Relaxed surfaces of La (Fm-3m)

Miller indices refer to the conventional cell with roughly a = 5.4 Å. A slab's termination, or an adsorbate's site, needn't be the most stable one. Unless it was free, the lattice is the bulk crystal's, which may come from another functional.

A (100) slab (La4), relaxed in RPBE:
4
Lattice="3.8036 0 0 0 3.8036 0 0 0 23.7086" pbc="T T F"
La 0 0 7.981
La 1.902 1.902 10.528
La 0 0 13.181
La 1.902 1.902 15.727

A (100) slab with H added as an adsorbate (HLa16), relaxed in RPBE with the first 8 atoms held:
17
Lattice="7.6072 0 0 0 7.6072 0 0 0 23.7086" pbc="T T F"
La 0 0 6.731
La 3.804 0 6.731
La 0 3.804 6.731
La 3.804 3.804 6.731
La 1.902 1.902 9.278
La 5.705 1.902 9.278
La 1.902 5.705 9.278
La 5.705 5.705 9.278
La 0 3.802 11.967
La 3.804 3.803 11.952
La 0 7.605 11.962
La 3.804 7.606 11.967
H 0 7.604 14.432
La 1.87 1.868 14.539
La 5.737 1.868 14.539
La 1.869 5.736 14.539
La 5.738 5.736 14.539

A (100) slab with H added as an adsorbate (HLa16), relaxed in RPBE with the first 8 atoms held:
17
Lattice="7.6072 0 0 0 7.6072 0 0 0 23.7086" pbc="T T F"
La 0 0 6.731
La 3.804 0 6.731
La 0 3.804 6.731
La 3.804 3.804 6.731
La 1.902 1.902 9.278
La 5.705 1.902 9.278
La 1.902 5.705 9.278
La 5.705 5.705 9.278
La 0.002 0 11.935
La 3.802 0 11.935
La 3.83 3.804 11.939
La 7.581 3.804 11.939
La 5.705 1.905 14.455
La 5.705 5.702 14.455
La 1.902 1.766 14.702
La 1.902 5.842 14.702
H 1.902 0 16.159

A (100) slab with CO added as an adsorbate (CLa16O), relaxed in RPBE with the first 8 atoms held:
18
Lattice="7.6072 0 0 0 7.6072 0 0 0 23.7086" pbc="T T F"
La 0 0 6.731
La 3.804 0 6.731
La 0 3.804 6.731
La 3.804 3.804 6.731
La 1.902 1.902 9.278
La 5.705 1.902 9.278
La 1.902 5.705 9.278
La 5.705 5.705 9.278
La 3.847 3.847 11.797
La 7.592 3.793 11.838
La 3.793 7.592 11.838
La 7.563 7.563 12.109
La 2.094 2.094 14.318
La 5.523 5.523 14.715
La 5.889 1.684 14.823
La 1.684 5.889 14.823
C 7.134 7.134 14.942
O 0.513 0.513 15.029

A (100) slab with CO added as an adsorbate (CLa16O), relaxed in RPBE with the first 8 atoms held:
18
Lattice="7.6072 0 0 0 7.6072 0 0 0 23.7086" pbc="T T F"
La 0 0 6.731
La 3.804 0 6.731
La 0 3.804 6.731
La 3.804 3.804 6.731
La 1.902 1.902 9.278
La 5.705 1.902 9.278
La 1.902 5.705 9.278
La 5.705 5.705 9.278
La 0.006 7.6 11.743
La 3.749 0.006 11.797
La 3.821 3.806 11.884
La 0.032 3.778 12.126
La 5.745 6.176 14.407
La 1.81 1.505 14.707
La 1.949 5.256 14.83
La 5.692 2.352 14.855
C 0.393 3.294 14.927
O 7.173 4.418 14.993

A (100) slab (La16), relaxed in RPBE with the first 8 atoms held:
16
Lattice="7.6072 0 0 0 7.6072 0 0 0 23.7086" pbc="T T F"
La 0 0 6.731
La 3.804 0 6.731
La 0 3.804 6.731
La 3.804 3.804 6.731
La 1.902 1.902 9.278
La 5.705 1.902 9.278
La 1.902 5.705 9.278
La 5.705 5.705 9.278
La 0.001 0.002 11.941
La 3.801 0.002 11.939
La 0.001 3.801 11.942
La 3.803 3.802 11.94
La 1.901 1.902 14.497
La 5.707 1.897 14.522
La 1.9 5.705 14.521
La 5.705 5.701 14.491
